Relaxed point defects in Ba3Sc2O5Cu2Se2 (I4/mmm)

Each is one defect in a periodic cell, named by the atoms that it adds and removes. Nearby atoms may have rearranged, and its site needn't be the most stable one. Unless it was free, the lattice is the bulk crystal's, which may come from another functional.

Ba in place of one Se atom (Ba28Cu18O45Sc18Se17, charge +1, atomic moments summing to 0.4 μB), relaxed in r2SCAN:
126
Lattice="12.5265 0 0 0 12.5265 0 6.2632 6.2632 13.9269" pbc="T T T"
O 8.341 0.027 0.013
Ba 10.457 2.084 0.035
Ba 10.431 6.284 0.034
O 0.026 8.342 0.01
O 8.34 8.342 0.006
Ba 6.28 10.433 0.037
Ba 10.441 10.442 0.022
Ba 2.083 10.458 0.033
O 12.512 12.511 0.012
Sc 4.212 4.213 1.874
Sc 12.507 4.199 1.95
Sc 8.364 4.183 1.969
Sc 8.349 8.35 1.981
Sc 12.528 8.345 1.98
Sc 4.182 8.362 1.97
Sc 4.197 12.51 1.953
Sc 8.344 12.53 1.983
Sc 12.537 12.538 2.013
O 4.215 2.112 2.114
O 2.11 4.215 2.11
O 12.522 2.119 2.162
O 6.274 4.192 2.21
O 4.192 6.274 2.212
O 8.359 6.266 2.248
O 10.44 8.338 2.234
O 6.265 8.358 2.25
O 8.336 10.441 2.236
O 12.533 10.43 2.247
O 2.118 12.523 2.164
O 10.429 12.533 2.247
O 8.368 2.094 2.266
O 10.437 4.179 2.264
O 12.524 6.272 2.26
O 2.092 8.366 2.265
O 4.179 10.437 2.264
O 6.271 12.525 2.263
Ba 2.177 2.184 3.691
Ba 6.279 2.125 3.91
Ba 2.121 6.276 3.909
Ba 6.255 6.251 3.922
Ba 10.439 10.44 3.932
Ba 10.408 2.051 3.957
Ba 10.438 6.274 3.972
Ba 2.052 10.406 3.954
Ba 6.272 10.439 3.976
Se 12.676 4.162 5.226
Se 4.161 12.687 5.215
Se 8.251 4.189 5.449
Se 4.186 8.239 5.436
Se 8.351 8.348 5.543
Se 4.137 4.137 5.58
Se 12.533 8.245 5.669
Se 8.246 12.535 5.67
Ba 13.218 13.179 6.339
Cu 12.039 10.371 6.772
Cu 10.375 12.042 6.77
Cu 6.208 4.175 6.949
Cu 14.519 4.11 7
Cu 12.513 5.993 6.976
Cu 4.174 6.207 6.95
Cu 8.272 6.311 6.962
Cu 6.33 8.256 6.96
Cu 14.692 8.286 6.956
Cu 10.346 8.417 7.024
Cu 8.418 10.346 7.023
Cu 6 12.517 6.973
Cu 4.096 14.512 6.996
Cu 8.287 14.696 6.958
Cu 9.838 4.301 7.147
Cu 12.033 3.355 7.212
Cu 4.312 9.781 7.158
Cu 3.406 11.985 7.196
Se 14.564 10.457 8.248
Se 14.618 6.247 8.349
Se 10.45 6.259 8.343
Se 6.255 10.452 8.338
Se 6.241 14.621 8.347
Se 10.458 14.559 8.251
Se 6.243 6.241 8.368
Se 14.711 14.722 8.542
Se 10.317 10.318 8.669
Ba 12.541 8.326 9.938
Ba 8.324 12.542 9.936
Ba 8.292 8.294 9.997
Ba 16.691 8.322 10.021
Ba 12.517 12.519 9.991
Ba 8.323 16.692 10.014
Ba 16.727 16.73 9.998
Ba 16.723 12.555 10.082
Ba 12.55 16.73 10.086
O 12.538 10.435 11.616
O 16.692 10.438 11.649
O 10.432 12.54 11.616
O 8.346 6.249 11.707
O 12.532 6.279 11.679
O 16.698 6.266 11.701
O 6.246 8.347 11.707
O 10.432 8.328 11.69
O 14.609 8.355 11.656
O 8.325 10.435 11.689
O 6.274 12.534 11.675
O 14.604 12.529 11.682
O 8.353 14.611 11.654
O 12.526 14.607 11.682
O 16.712 14.623 11.733
O 6.265 16.7 11.698
O 10.434 16.695 11.653
O 14.62 16.715 11.735
Sc 6.252 10.443 11.948
Sc 10.428 10.43 11.858
Sc 6.254 6.255 11.985
Sc 10.44 6.255 11.95
Sc 14.619 6.275 11.976
Sc 14.615 10.435 11.95
Sc 6.273 14.621 11.973
Sc 10.433 14.616 11.951
Sc 14.622 14.625 11.958
O 10.484 10.487 13.841
Ba 8.355 8.358 13.861
Ba 12.51 8.359 13.89
O 14.624 10.437 13.919
O 18.737 10.483 13.908
Ba 8.357 12.512 13.89
Ba 12.537 12.539 13.904
O 10.436 14.622 13.92
O 10.481 18.74 13.911

Ba in place of one Se atom (Ba28Cu18O45Sc18Se17, charge -1, atomic moments summing to 0.6 μB), loosely relaxed in r2SCAN:
126
Lattice="12.5265 0 0 0 12.5265 0 6.2632 6.2632 13.9269" pbc="T T T"
O 4.159 0.023 0.01
O 0.026 4.165 0.009
O 12.503 8.366 0.007
O 8.363 12.504 0.008
Sc 4.192 4.206 1.948
Sc 8.291 4.236 1.895
Sc 4.186 8.339 1.947
Sc 8.319 8.337 1.944
Sc 12.526 12.533 1.886
Sc 12.537 4.171 1.98
Sc 12.524 8.337 1.976
Sc 4.188 12.526 1.978
Sc 8.356 12.516 1.978
O 4.21 2.102 2.242
O 8.297 2.118 2.155
O 2.099 4.182 2.247
O 10.409 4.227 2.152
O 2.084 8.326 2.219
O 10.422 8.319 2.243
O 4.198 10.441 2.219
O 8.342 10.429 2.244
O 12.511 2.086 2.302
O 6.252 4.199 2.26
O 4.173 6.27 2.255
O 8.325 6.277 2.257
O 12.524 6.258 2.273
O 6.255 8.355 2.256
O 12.51 10.447 2.311
O 2.084 12.549 2.317
O 6.269 12.528 2.276
O 10.443 12.548 2.298
Ba 10.21 2.318 3.848
Ba 10.371 10.288 3.945
Ba 2.154 10.37 3.933
Ba 6.271 2.092 3.994
Ba 2.269 2.173 3.952
Ba 10.428 6.243 3.989
Ba 2.069 6.255 4.002
Ba 6.253 6.273 3.982
Ba 6.265 10.461 4.002
Ba 12.326 12.763 4.829
Se 12.509 3.961 5.553
Se 4.17 4.208 5.577
Se 4.176 8.351 5.589
Se 8.326 8.358 5.591
Se 8.565 12.549 5.563
Se 8.317 4.211 5.657
Se 12.493 8.199 5.669
Se 4.295 12.552 5.688
Cu 12.712 10.513 6.69
Cu 14.471 12.146 6.751
Cu 12.511 6.017 6.935
Cu 6.499 12.524 6.931
Cu 10.47 4.116 7.017
Cu 6.2 4.17 6.996
Cu 14.567 4.205 7.003
Cu 4.176 6.277 6.982
Cu 8.337 6.324 7.012
Cu 6.262 8.344 6.997
Cu 10.4 8.425 7.003
Cu 14.599 8.59 6.975
Cu 4.001 10.416 6.986
Cu 8.354 10.498 7.001
Cu 8.441 14.584 7.008
Cu 4.141 14.677 7
Cu 10.912 12.386 7.261
Cu 12.61 14.129 7.301
Se 14.612 6.302 8.348
Se 6.248 6.263 8.398
Se 10.427 6.258 8.374
Se 6.244 10.437 8.354
Se 6.279 14.621 8.372
Se 10.344 10.383 8.525
Se 14.657 14.714 8.487
Se 10.353 14.714 8.629
Se 14.672 10.393 8.665
Ba 12.515 8.333 9.925
Ba 12.539 12.514 9.943
Ba 16.718 12.544 9.915
Ba 16.699 16.721 9.949
Ba 8.329 8.347 9.957
Ba 16.715 8.339 9.959
Ba 8.336 12.531 9.96
Ba 8.325 16.732 9.961
Ba 12.528 16.722 9.955
O 8.346 6.272 11.693
O 12.522 6.272 11.694
O 16.697 6.265 11.687
O 10.422 8.348 11.694
O 14.621 8.34 11.724
O 6.259 8.355 11.688
O 8.339 10.435 11.71
O 12.516 10.425 11.674
O 16.716 10.436 11.73
O 6.256 12.532 11.69
O 10.428 12.53 11.687
O 14.629 12.54 11.669
O 8.332 14.63 11.738
O 12.526 14.627 11.686
O 16.706 14.631 11.686
O 6.252 16.705 11.692
O 10.426 16.724 11.744
O 14.62 16.716 11.71
Sc 6.259 6.264 11.913
Sc 10.435 10.44 11.904
Sc 14.614 10.443 11.867
Sc 6.255 14.617 11.948
Sc 10.431 14.628 11.891
Sc 14.615 14.622 11.902
Sc 10.436 6.272 11.951
Sc 14.608 6.264 11.953
Sc 6.264 10.447 11.953
Ba 12.508 12.546 13.817
O 6.269 6.258 13.877
Ba 8.368 8.375 13.873
Ba 12.535 8.362 13.891
Ba 16.673 8.382 13.858
O 10.441 10.45 13.904
O 14.564 10.49 13.869
Ba 8.359 12.539 13.9
Ba 16.692 12.52 13.889
O 10.45 14.604 13.901
O 14.604 14.613 13.9
Ba 8.372 16.679 13.87
Ba 12.516 16.695 13.901
Ba 16.68 16.684 13.872

Ba in place of one Se atom (Ba28Cu18O45Sc18Se17, charge -3, atomic moments summing to 0.5 μB), loosely relaxed in r2SCAN:
126
Lattice="12.5265 0 0 0 12.5265 0 6.2632 6.2632 13.9269" pbc="T T T"
O 12.535 4.152 0.032
O 8.342 8.355 0.005
Sc 4.216 4.233 1.922
Sc 8.325 4.213 1.947
Sc 12.52 8.317 1.945
Sc 12.524 12.554 1.865
Sc 12.521 4.171 2.004
Sc 4.196 8.34 1.958
Sc 8.336 8.348 1.975
Sc 4.193 12.542 1.957
Sc 8.326 12.533 1.956
O 12.524 10.422 2.061
O 4.222 2.129 2.164
O 8.316 2.113 2.216
O 2.115 4.224 2.2
O 10.421 4.193 2.231
O 2.094 8.32 2.222
O 10.432 8.332 2.234
O 4.201 10.444 2.198
O 8.321 10.448 2.226
O 2.092 12.57 2.2
O 10.431 12.563 2.211
O 12.534 2.088 2.321
O 6.266 4.223 2.264
O 4.192 6.283 2.278
O 8.344 6.279 2.272
O 12.521 6.251 2.282
O 6.262 8.36 2.282
O 6.263 12.537 2.26
Ba 2.1 10.408 3.826
Ba 10.269 2.186 3.935
Ba 2.291 2.286 3.893
Ba 10.43 10.436 3.869
Ba 6.266 2.117 3.978
Ba 2.076 6.278 4.032
Ba 6.257 6.298 4.001
Ba 10.455 6.276 4.029
Ba 6.258 10.47 4.019
Ba 12.642 12.76 4.88
Se 12.525 3.972 5.521
Se 4.116 12.639 5.471
Se 4.194 4.231 5.628
Se 8.341 4.22 5.605
Se 4.115 8.398 5.641
Se 8.352 8.376 5.614
Se 8.319 12.594 5.616
Se 12.528 8.063 5.748
Cu 12.386 10.428 6.463
Cu 14.533 9.365 6.69
Cu 10.451 8.976 6.787
Cu 4.086 10.673 6.932
Cu 10.671 12.008 6.921
Cu 6.149 12.556 6.891
Cu 6.273 4.139 6.998
Cu 10.498 4.14 7.012
Cu 14.542 4.121 7.034
Cu 12.545 5.938 6.997
Cu 4.145 6.332 7.017
Cu 8.419 6.311 7.013
Cu 6.223 8.328 6.984
Cu 8.516 10.555 7.005
Cu 4.127 14.617 7.003
Cu 8.433 14.665 7.008
Cu 14.239 11.824 7.07
Cu 12.61 13.857 7.404
Se 6.252 10.445 8.31
Se 6.276 6.242 8.379
Se 10.435 6.216 8.418
Se 14.632 6.2 8.422
Se 6.274 14.608 8.379
Se 10.427 14.65 8.486
Se 14.69 14.673 8.544
Se 10.347 10.396 8.828
Se 14.714 10.395 8.988
Ba 8.325 8.318 9.945
Ba 12.527 8.295 9.886
Ba 16.73 8.309 9.946
Ba 8.33 12.537 9.948
Ba 8.361 16.694 9.948
Ba 12.535 16.667 9.947
Ba 16.717 16.707 9.95
Ba 12.524 12.487 10.003
Ba 16.735 12.548 9.978
O 8.354 6.247 11.681
O 12.528 6.25 11.671
O 16.705 6.248 11.691
O 6.266 8.348 11.659
O 10.427 8.324 11.731
O 6.272 12.514 11.686
O 10.414 12.53 11.709
O 8.347 14.618 11.703
O 12.53 14.607 11.718
O 16.717 14.624 11.729
O 6.272 16.691 11.72
O 10.434 16.691 11.728
O 14.624 16.697 11.739
O 14.628 8.319 11.754
O 8.328 10.422 11.755
O 12.52 10.408 11.762
O 16.731 10.424 11.796
O 14.635 12.536 11.765
Sc 10.449 6.249 11.924
Sc 14.609 6.249 11.931
Sc 6.266 6.26 11.896
Sc 10.428 10.426 11.877
Sc 14.627 10.421 11.883
Sc 6.269 14.6 11.946
Sc 10.439 14.606 11.922
Sc 14.623 14.616 11.932
Sc 6.265 10.428 11.976
Ba 12.525 8.377 13.85
Ba 12.544 12.516 13.836
O 6.266 6.326 13.851
Ba 8.39 8.368 13.869
Ba 16.662 8.372 13.871
O 10.452 10.484 13.895
O 14.599 10.456 13.918
Ba 8.365 12.505 13.905
Ba 16.677 12.504 13.903
O 6.268 14.536 13.912
O 10.449 14.594 13.917
Ba 8.36 16.692 13.876
Ba 12.525 16.694 13.906
Ba 16.696 16.689 13.88
O 10.453 18.78 13.912
O 14.592 18.778 13.919

Ba in place of one Cu atom (Ba28Cu17O45Sc18Se18, charge +1), loosely relaxed in r2SCAN:
126
Lattice="12.5265 0 0 0 12.5265 0 6.2632 6.2632 13.9269" pbc="T T T"
O 4.201 0.023 0
O 8.344 0.029 0.013
O 12.525 0.051 0.046
Ba 2.092 2.101 0.017
Ba 10.443 2.101 0.022
O 12.525 4.15 0.034
O 12.501 8.34 0
Ba 2.083 10.43 0.002
Ba 10.449 10.44 -0.001
Sc 8.344 8.347 1.933
Sc 4.218 8.351 1.91
Sc 4.202 4.187 1.95
Sc 8.349 4.189 1.967
Sc 12.548 4.199 2.022
Sc 12.524 8.343 1.96
Sc 4.196 12.521 1.966
Sc 8.349 12.523 1.982
Sc 12.538 12.518 2.024
O 4.191 2.091 2.234
O 2.126 4.187 2.214
O 4.224 6.271 2.192
O 8.345 6.267 2.226
O 12.541 6.278 2.216
O 2.117 8.35 2.15
O 10.43 8.343 2.214
O 6.278 8.355 2.239
O 4.215 10.433 2.204
O 8.342 10.435 2.224
O 12.534 10.424 2.21
O 2.114 12.515 2.245
O 8.363 2.093 2.257
O 12.545 2.091 2.312
O 6.277 4.17 2.258
O 10.437 4.18 2.251
O 6.273 12.53 2.273
O 10.436 12.523 2.271
Ba 2.16 2.091 3.9
Ba 6.256 2.087 3.947
Ba 10.415 2.093 3.892
Ba 2.179 6.334 3.894
Ba 6.271 6.284 3.944
Ba 10.424 6.298 3.944
Ba 2.147 10.363 3.871
Ba 10.411 10.379 3.919
Ba 6.264 10.426 3.951
Se 12.664 4.442 5.267
Se 12.566 12.23 5.345
Se 4.236 4.177 5.537
Se 8.317 4.167 5.492
Se 12.551 8.328 5.517
Se 8.323 12.551 5.527
Se 8.365 8.345 5.57
Se 4.197 8.352 5.575
Se 4.188 12.54 5.576
Cu 14.653 12.038 6.717
Cu 14.812 4.388 6.947
Cu 12.579 6.261 6.94
Cu 10.473 8.313 6.93
Cu 6.289 4.182 6.975
Cu 4.181 6.279 6.964
Cu 8.302 6.277 6.976
Cu 6.286 8.385 6.966
Cu 14.61 8.389 6.951
Cu 12.514 10.31 6.959
Cu 4.176 10.399 6.961
Cu 8.295 10.397 6.961
Cu 10.145 12.243 6.984
Cu 6.278 12.588 6.984
Cu 4.26 14.62 6.974
Cu 8.285 14.604 6.971
Ba 12.468 14.626 6.956
Cu 9.87 4.184 7.273
Se 10.47 6.248 8.335
Se 6.26 6.286 8.357
Se 14.619 6.319 8.389
Se 10.458 10.388 8.396
Se 14.607 10.403 8.437
Se 6.254 10.46 8.354
Se 6.273 14.643 8.413
Se 14.875 14.723 8.563
Se 10.133 14.634 8.657
Ba 12.528 8.34 9.972
Ba 8.334 8.351 9.975
Ba 16.722 8.36 9.98
Ba 8.277 12.477 10.021
Ba 12.535 12.497 10.016
Ba 16.731 12.509 9.978
Ba 12.538 16.765 10.035
Ba 16.758 16.776 10.02
Ba 8.263 16.766 10.075
O 10.444 8.356 11.646
O 12.53 14.627 11.612
O 8.344 6.302 11.724
O 12.528 6.273 11.687
O 16.705 6.306 11.723
O 6.262 8.362 11.682
O 14.605 8.361 11.664
O 8.346 10.423 11.704
O 12.53 10.449 11.656
O 16.703 10.431 11.697
O 6.248 12.517 11.72
O 10.434 12.522 11.653
O 14.615 12.526 11.664
O 8.33 14.618 11.732
O 16.71 14.624 11.69
O 10.427 16.727 11.681
O 14.623 16.732 11.702
O 6.251 16.728 11.769
Sc 10.438 10.435 11.936
Sc 14.622 10.438 11.944
Sc 10.427 14.623 11.895
Sc 14.634 14.63 11.904
Sc 6.256 6.303 12.012
Sc 10.434 6.282 11.961
Sc 14.624 6.287 11.968
Sc 6.256 10.428 11.992
Sc 6.25 14.612 11.968
Ba 12.534 8.359 13.924
O 10.474 10.43 13.906
O 14.604 10.433 13.92
Ba 8.353 12.537 13.922
Ba 12.536 12.533 13.895
Ba 16.709 12.527 13.925
O 10.495 14.616 13.876
O 14.596 14.613 13.89
Ba 12.537 16.706 13.906

Ba in place of one Sc atom (Ba28Cu18O45Sc17Se18, charge -1), loosely relaxed in r2SCAN:
126
Lattice="12.5265 0 0 0 12.5265 0 6.2632 6.2632 13.9269" pbc="T T T"
Sc 4.188 4.186 1.93
Sc 8.335 4.187 1.927
Sc 4.188 8.334 1.928
Sc 8.336 8.335 1.923
Sc 12.527 4.23 1.961
Sc 12.526 8.288 1.961
Sc 4.23 12.525 1.962
Sc 8.292 12.525 1.96
Ba 12.524 12.524 2.139
O 4.248 2.127 2.182
O 8.28 2.128 2.176
O 2.129 4.246 2.18
O 10.396 4.246 2.174
O 2.129 8.276 2.176
O 10.396 8.276 2.174
O 4.248 10.395 2.178
O 8.281 10.394 2.173
O 6.262 4.208 2.26
O 4.213 6.261 2.256
O 8.315 6.262 2.253
O 6.263 8.314 2.253
O 6.262 12.523 2.347
O 12.525 6.259 2.355
O 12.525 2.411 2.648
O 12.525 10.109 2.641
O 2.41 12.524 2.646
O 10.109 12.524 2.652
Ba 6.262 2.109 3.968
Ba 2.16 2.159 4.026
Ba 10.365 2.156 4.025
Ba 2.113 6.261 3.968
Ba 6.267 6.265 3.972
Ba 10.409 6.263 3.966
Ba 2.157 10.364 4.019
Ba 6.266 10.41 3.965
Ba 10.364 10.363 4.024
Se 4.19 4.189 5.62
Se 8.329 4.192 5.612
Se 12.517 4.209 5.649
Se 4.195 8.327 5.611
Se 8.341 8.338 5.623
Se 12.52 8.312 5.638
Se 4.214 12.515 5.646
Se 8.313 12.518 5.638
Se 12.519 12.517 5.669
Cu 6.272 4.166 6.989
Cu 10.408 4.205 6.99
Cu 14.608 4.203 6.991
Cu 4.161 6.271 6.99
Cu 8.38 6.269 6.997
Cu 12.509 6.272 6.992
Cu 10.44 8.334 7.011
Cu 6.273 8.387 6.995
Cu 14.609 8.351 6.993
Cu 4.201 10.406 6.986
Cu 8.332 10.435 7.011
Cu 12.51 10.396 6.963
Cu 6.274 12.517 6.994
Cu 10.399 12.511 6.963
Cu 14.633 12.515 6.958
Cu 4.201 14.606 6.99
Cu 8.346 14.607 6.994
Cu 12.509 14.627 6.959
Se 6.264 6.268 8.383
Se 10.435 6.263 8.431
Se 14.617 6.269 8.419
Se 6.26 10.437 8.43
Se 10.43 10.43 8.41
Se 14.623 10.432 8.392
Se 6.267 14.623 8.421
Se 10.427 14.625 8.394
Se 14.62 14.622 8.384
Ba 12.524 8.345 9.935
Ba 8.361 8.363 9.915
Ba 16.691 8.362 9.908
Ba 8.347 12.526 9.935
Ba 12.519 12.524 9.879
Ba 16.71 12.527 9.93
Ba 8.359 16.694 9.915
Ba 12.525 16.709 9.931
Ba 16.694 16.695 9.905
O 8.378 6.265 11.585
O 16.674 6.265 11.572
O 6.261 8.384 11.573
O 12.524 10.441 11.603
O 6.263 12.529 11.647
O 10.439 12.526 11.609
O 14.608 12.526 11.599
O 12.525 14.611 11.6
O 6.261 16.678 11.589
O 12.528 6.263 11.653
O 10.433 8.359 11.68
O 14.617 8.36 11.679
O 8.36 10.436 11.681
O 16.689 10.436 11.68
O 8.359 14.62 11.68
O 16.69 14.621 11.674
O 10.432 16.692 11.679
O 14.619 16.691 11.674
Sc 6.263 6.269 11.779
Sc 10.445 6.262 11.908
Sc 14.611 6.261 11.906
Sc 6.261 10.447 11.905
Sc 10.456 10.455 11.892
Sc 14.594 10.456 11.887
Sc 6.261 14.61 11.907
Sc 10.456 14.595 11.887
Sc 14.594 14.594 11.884
O 6.253 6.295 13.675
Ba 8.379 8.381 13.794
Ba 16.676 8.379 13.79
Ba 8.387 16.667 13.794
Ba 16.67 16.669 13.784
O 10.384 6.261 13.886
O 14.672 6.26 13.884
Ba 12.526 8.369 13.908
O 6.263 10.39 13.884
O 10.485 10.48 13.871
O 14.565 10.484 13.867
Ba 8.373 12.523 13.906
Ba 12.525 12.525 13.91
Ba 16.68 12.523 13.901
O 10.48 14.574 13.867
O 14.571 14.572 13.863
O 6.262 14.661 13.885
Ba 12.524 16.681 13.903

Cu in place of one O atom (Ba27Cu19O44Sc18Se18, charge +1), loosely relaxed in r2SCAN:
126
Lattice="12.5265 0 0 0 12.5265 0 6.2632 6.2632 13.9269" pbc="T T T"
Ba 6.243 2.087 0.004
Ba 6.283 6.243 0.019
Ba 6.282 10.458 0.019
Sc 12.587 4.406 1.935
Sc 12.588 12.289 1.932
Sc 8.397 4.129 1.969
Sc 4.181 4.178 1.966
Sc 4.195 8.348 1.967
Sc 8.371 8.349 1.969
Sc 12.533 8.347 1.95
Sc 4.18 12.521 1.964
Sc 8.397 12.573 1.967
Cu 11.794 2.08 2.217
O 6.284 4.163 2.221
O 8.39 6.23 2.231
O 4.2 6.259 2.249
O 2.112 8.346 2.221
O 10.439 8.348 2.237
O 4.2 10.438 2.244
O 8.389 10.47 2.227
O 6.284 12.536 2.221
O 4.168 2.086 2.251
O 10.521 4.063 2.297
O 2.085 4.185 2.262
O 6.29 8.348 2.268
O 2.085 12.509 2.259
O 10.52 12.632 2.295
O 8.349 2.087 2.376
O 12.527 6.339 2.365
O 12.527 10.357 2.362
Ba 2.068 2.083 3.97
Ba 6.239 2.086 3.979
Ba 2.126 6.294 4.007
Ba 6.273 6.253 3.965
Ba 10.425 6.259 3.99
Ba 2.128 10.401 3.999
Ba 6.272 10.446 3.959
Ba 10.425 10.44 3.985
Ba 10.234 2.089 4.378
Se 8.352 8.353 5.536
Se 4.152 4.176 5.559
Se 12.517 4.186 5.573
Se 4.202 8.341 5.582
Se 12.514 8.351 5.588
Se 4.155 12.521 5.562
Se 12.519 12.526 5.556
Se 8.281 4.235 5.658
Se 8.283 12.469 5.67
Cu 12.507 10.447 6.944
Cu 6.174 4.166 6.988
Cu 14.585 4.177 6.963
Cu 10.442 4.292 6.995
Cu 4.193 6.264 6.973
Cu 12.501 6.271 6.97
Cu 8.372 6.363 7.005
Cu 6.314 8.356 6.98
Cu 10.409 8.357 6.975
Cu 14.62 8.372 6.966
Cu 4.19 10.418 6.955
Cu 8.352 10.35 7.009
Cu 10.461 12.406 6.989
Cu 6.174 12.529 7.003
Cu 14.58 12.517 6.952
Cu 4.185 14.612 6.956
Cu 8.237 14.619 7.023
Cu 12.605 14.613 6.978
Se 10.438 14.616 8.281
Se 6.265 6.267 8.384
Se 10.435 6.294 8.414
Se 14.612 6.266 8.36
Se 6.253 10.428 8.393
Se 10.437 10.411 8.41
Se 14.61 10.442 8.361
Se 6.227 14.622 8.414
Se 14.638 14.613 8.375
Ba 12.531 8.349 9.934
Ba 16.711 8.345 9.899
Ba 8.359 12.536 9.919
Ba 12.523 12.528 9.927
Ba 16.687 12.523 9.929
Ba 8.359 16.692 9.919
Ba 12.523 16.704 9.926
Ba 16.689 16.71 9.929
Ba 8.338 8.349 9.976
O 14.627 8.352 11.629
O 6.26 12.542 11.597
O 12.53 14.615 11.603
O 6.261 16.684 11.597
O 8.356 6.249 11.655
O 12.528 6.264 11.66
O 16.699 6.264 11.662
O 6.258 8.35 11.746
O 10.438 8.351 11.674
O 12.527 10.438 11.659
O 16.699 10.437 11.659
O 8.356 10.452 11.656
O 10.441 12.528 11.662
O 14.611 12.523 11.683
O 8.369 14.613 11.686
O 16.685 14.614 11.69
O 10.441 16.698 11.663
O 14.612 16.704 11.685
Sc 6.276 6.226 11.917
Sc 10.446 6.264 11.925
Sc 14.594 6.258 11.917
Sc 10.446 10.438 11.926
Sc 14.594 10.445 11.917
Sc 6.275 10.475 11.919
Sc 6.263 14.612 11.905
Sc 10.473 14.613 11.924
Sc 14.59 14.613 11.926
Ba 16.635 8.351 13.636
Ba 8.416 12.568 13.833
Ba 16.663 12.556 13.841
Ba 8.417 16.659 13.832
Ba 16.664 16.67 13.841
O 10.432 6.263 13.911
O 14.642 6.319 13.908
Ba 8.358 8.348 13.886
O 10.431 10.438 13.912
O 14.642 10.383 13.909
O 6.292 10.611 13.895
O 6.264 14.611 13.893
O 10.497 14.611 13.909
O 14.587 14.612 13.912
O 6.294 18.612 13.893

Cu in place of one O atom (Ba27Cu19O44Sc18Se18, charge +3), loosely relaxed in r2SCAN:
126
Lattice="12.5265 0 0 0 12.5265 0 6.2632 6.2632 13.9269" pbc="T T T"
O 4.191 8.349 0.001
Sc 12.569 4.329 1.919
Sc 12.529 8.349 1.935
Sc 12.568 12.368 1.916
Sc 4.179 4.148 1.968
Sc 8.347 4.148 1.955
Sc 4.178 8.348 1.983
Sc 8.39 8.35 1.976
Sc 4.18 12.55 1.967
Sc 8.349 12.556 1.953
Cu 10.576 2.091 2.181
O 6.297 4.151 2.208
O 8.438 6.21 2.236
O 12.511 6.26 2.206
O 6.291 8.349 2.248
O 12.509 10.438 2.205
O 8.439 10.492 2.231
O 6.298 12.547 2.205
O 4.209 2.085 2.288
O 10.569 3.942 2.345
O 2.015 4.018 2.278
O 4.156 6.234 2.255
O 2.082 8.349 2.252
O 10.461 8.351 2.279
O 4.157 10.464 2.252
O 2.014 12.677 2.274
O 10.57 12.764 2.342
O 8.45 2.089 2.412
Ba 6.278 2.085 4
Ba 2.114 6.276 3.994
Ba 6.271 6.256 3.97
Ba 10.443 6.263 3.998
Ba 2.114 10.425 3.988
Ba 6.274 10.445 3.965
Ba 10.441 10.443 3.997
Ba 2.184 2.083 4.096
Ba 10.297 14.613 4.816
Se 12.523 8.348 5.537
Se 8.373 8.353 5.507
Se 4.171 4.171 5.571
Se 12.563 4.189 5.574
Se 4.193 8.35 5.562
Se 4.172 12.526 5.565
Se 12.561 12.508 5.578
Se 8.295 4.255 5.693
Se 8.294 12.452 5.698
Cu 6.32 8.355 6.948
Cu 10.436 8.353 6.948
Cu 14.598 8.383 6.945
Cu 4.19 10.431 6.942
Cu 6.174 4.13 6.999
Cu 14.612 4.172 6.985
Cu 10.482 4.39 7.031
Cu 4.189 6.268 6.953
Cu 12.509 6.289 6.967
Cu 8.415 6.393 7.004
Cu 8.408 10.316 7
Cu 12.508 10.399 6.975
Cu 10.49 12.302 7.025
Cu 14.612 12.522 6.987
Cu 6.175 12.553 6.998
Cu 4.202 14.607 6.983
Cu 12.704 14.617 7.048
Cu 8.107 14.635 7.07
Se 10.443 14.616 8.23
Se 14.608 6.267 8.334
Se 14.608 10.445 8.349
Se 6.28 6.258 8.356
Se 10.465 6.32 8.432
Se 6.277 10.436 8.359
Se 10.461 10.379 8.438
Se 14.665 14.615 8.412
Se 6.199 14.61 8.476
Ba 16.712 8.349 9.806
Ba 8.353 8.348 9.937
Ba 12.553 8.349 9.942
Ba 8.375 12.532 9.915
Ba 12.531 12.535 9.939
Ba 16.699 12.506 9.934
Ba 8.375 16.694 9.918
Ba 12.533 16.695 9.94
Ba 16.697 16.721 9.934
O 16.712 6.266 11.626
O 6.271 8.349 11.616
O 14.633 8.35 11.612
O 16.712 10.435 11.629
O 8.369 6.254 11.655
O 12.538 6.261 11.678
O 10.447 8.349 11.704
O 8.369 10.444 11.655
O 12.537 10.44 11.677
O 6.278 12.524 11.662
O 10.448 12.531 11.667
O 14.622 12.524 11.686
O 8.371 14.614 11.675
O 12.536 14.615 11.651
O 16.702 14.613 11.692
O 6.277 16.702 11.661
O 10.448 16.696 11.669
O 14.622 16.703 11.688
Sc 6.299 6.242 11.886
Sc 14.599 6.248 11.909
Sc 10.457 6.254 11.923
Sc 10.458 10.446 11.923
Sc 6.3 10.458 11.888
Sc 14.599 10.453 11.909
Sc 6.273 14.613 11.901
Sc 10.468 14.613 11.938
Sc 14.607 14.613 11.93
Ba 16.705 8.349 13.375
Ba 8.421 8.348 13.789
Ba 8.399 12.561 13.825
Ba 16.687 12.556 13.807
Ba 8.399 16.665 13.824
Ba 16.686 16.669 13.805
O 6.274 6.313 13.894
O 10.425 6.267 13.92
O 14.668 6.318 13.909
Ba 12.518 8.35 13.866
O 6.276 10.384 13.897
O 10.425 10.433 13.92
O 14.668 10.384 13.909
Ba 12.535 12.525 13.924
O 6.268 14.613 13.893
O 14.633 14.612 13.925
Ba 12.535 16.702 13.922
